Relaxed surfaces of ScRuP (P-62m)

Miller indices refer to the conventional cell with roughly a = 6.5 Å, c = 3.6 Å. A slab's termination, or an adsorbate's site, needn't be the most stable one. Unless it was free, the lattice is the bulk crystal's, which may come from another functional.

A (0001) slab with RuSc4 beyond the crystal's formula (P8Ru9Sc12), relaxed in r2SCAN:
29
Lattice="6.5398 0 0 -3.2699 5.6636 0 0 0 25.7549" pbc="T T F"
Sc 2.215 0 7.654
Sc -1.107 1.918 7.654
Sc 2.162 3.745 7.654
P 3.27 1.888 9.183
P 0 3.776 9.183
Ru 4.907 0 9.347
Ru 0.816 1.414 9.347
Ru -2.454 4.25 9.347
P 0 0 11.097
Sc 2.706 0 11.08
Sc -1.353 2.343 11.08
Sc 1.917 3.32 11.08
Ru 4.948 0 12.877
Ru 0.796 1.378 12.877
P 3.27 1.888 12.877
P 0 3.776 12.877
Ru -2.474 4.285 12.877
P 0 0 14.658
Sc 2.706 0 14.675
Sc -1.353 2.343 14.675
Sc 1.917 3.32 14.675
Ru 4.907 0 16.408
Ru 0.816 1.414 16.408
Ru -2.454 4.25 16.408
P 3.27 1.888 16.572
P 0 3.776 16.572
Sc 2.215 0 18.1
Sc -1.107 1.918 18.1
Sc 2.162 3.745 18.1

A (0001) slab with PSc3 beyond the crystal's formula (P10Ru9Sc12), relaxed in r2SCAN:
31
Lattice="6.5398 0 0 -3.2699 5.6636 0 0 0 25.7549" pbc="T T F"
P 0 0 7.439
Sc 2.616 0 7.49
Sc -1.308 2.266 7.49
Sc 1.962 3.398 7.49
Ru 4.922 0 9.243
Ru 0.809 1.401 9.243
P 3.27 1.888 9.239
P 0 3.776 9.239
Ru -2.461 4.263 9.243
P 0 0 11.067
Sc 2.689 0 11.073
Sc -1.345 2.329 11.073
Sc 1.925 3.335 11.073
Ru 4.958 0 12.877
Ru 0.791 1.37 12.877
P 3.27 1.888 12.877
P 0 3.776 12.877
Ru -2.479 4.294 12.877
P 0 0 14.688
Sc 2.689 0 14.682
Sc -1.345 2.329 14.682
Sc 1.925 3.335 14.682
Ru 4.922 0 16.512
Ru 0.809 1.401 16.512
P 3.27 1.888 16.515
P 0 3.776 16.515
Ru -2.461 4.263 16.512
P 0 0 18.316
Sc 2.616 0 18.265
Sc -1.308 2.266 18.265
Sc 1.962 3.398 18.265

A (0001) slab with PSc beyond the crystal's formula (P10Ru9Sc10), relaxed in r2SCAN:
29
Lattice="6.5398 0 0 -3.2699 5.6636 0 0 0 25.7549" pbc="T T F"
P 0.052 0 7.567
Sc 5.244 2.205 7.681
Sc 1.974 3.459 7.681
P 3.236 1.811 9.202
P -0.034 3.853 9.202
Ru 0.783 1.405 9.315
Ru 4.053 4.258 9.315
Ru 4.953 0 9.385
P 0.013 0 11.104
Sc 2.668 0 11.089
Sc -1.341 2.341 11.077
Sc 1.929 3.323 11.077
Ru 4.921 0 12.877
Ru 0.773 1.382 12.877
P 3.263 1.889 12.877
P -0.007 3.775 12.877
Ru 4.043 4.282 12.877
P 0.013 0 14.651
Sc 2.668 0 14.665
Sc -1.341 2.341 14.678
Sc 1.929 3.323 14.678
Ru 4.953 0 16.37
Ru 0.783 1.405 16.44
Ru 4.053 4.258 16.44
P 3.236 1.811 16.553
P -0.034 3.853 16.553
Sc 5.244 2.205 18.074
Sc 1.974 3.459 18.074
P 0.052 0 18.188

A (0001) slab with P2Ru beyond the crystal's formula (P10Ru9Sc8), relaxed in r2SCAN:
27
Lattice="6.5398 0 0 -3.2699 5.6636 0 0 0 25.7549" pbc="T T F"
Sc 2.588 0 7.754
P 6.481 0 7.752
P 3.287 1.97 9.192
P 0.017 3.694 9.192
Ru 4.921 0 9.401
Ru 0.843 1.372 9.408
Ru -2.427 4.291 9.408
Sc 2.687 0 11.049
Sc 5.205 2.292 11.049
Sc 1.935 3.372 11.049
P 0.031 0 11.115
Ru 4.941 0 12.877
Ru 0.809 1.397 12.877
P 3.272 1.891 12.877
P 0.002 3.772 12.877
Ru -2.461 4.267 12.877
P 0.031 0 14.64
Sc 2.687 0 14.706
Sc 5.205 2.292 14.706
Sc 1.935 3.372 14.706
Ru 0.843 1.372 16.347
Ru -2.427 4.291 16.347
Ru 4.921 0 16.354
P 3.287 1.97 16.563
P 0.017 3.694 16.563
Sc 2.588 0 18
P 6.481 0 18.003

A (0001) slab with P4Ru3 beyond the crystal's formula (P13Ru12Sc9), relaxed in r2SCAN:
34
Lattice="6.5398 0 0 -3.2699 5.6636 0 0 0 29.3732" pbc="T T F"
P 0 0 7.951
P 3.27 1.888 9.187
P 0 3.776 9.187
Ru 4.865 0 9.472
Ru 0.837 1.45 9.472
Ru -2.433 4.214 9.472
Sc 2.682 0 11.042
Sc -1.341 2.323 11.042
Sc 1.929 3.341 11.042
P 0 0 11.093
Ru 4.946 0 12.885
Ru 0.797 1.38 12.885
P 3.27 1.888 12.897
P 0 3.776 12.897
Ru -2.473 4.284 12.885
P 0 0 14.687
Sc 2.666 0 14.687
Sc -1.333 2.309 14.687
Sc 1.937 3.355 14.687
Ru 4.946 0 16.488
Ru 0.797 1.38 16.488
P 3.27 1.888 16.476
P 0 3.776 16.476
Ru -2.473 4.284 16.488
P 0 0 18.28
Sc 2.682 0 18.331
Sc -1.341 2.323 18.331
Sc 1.929 3.341 18.331
Ru 4.865 0 19.901
Ru 0.837 1.45 19.901
Ru -2.433 4.214 19.901
P 3.27 1.888 20.186
P 0 3.776 20.186
P 0 0 21.422
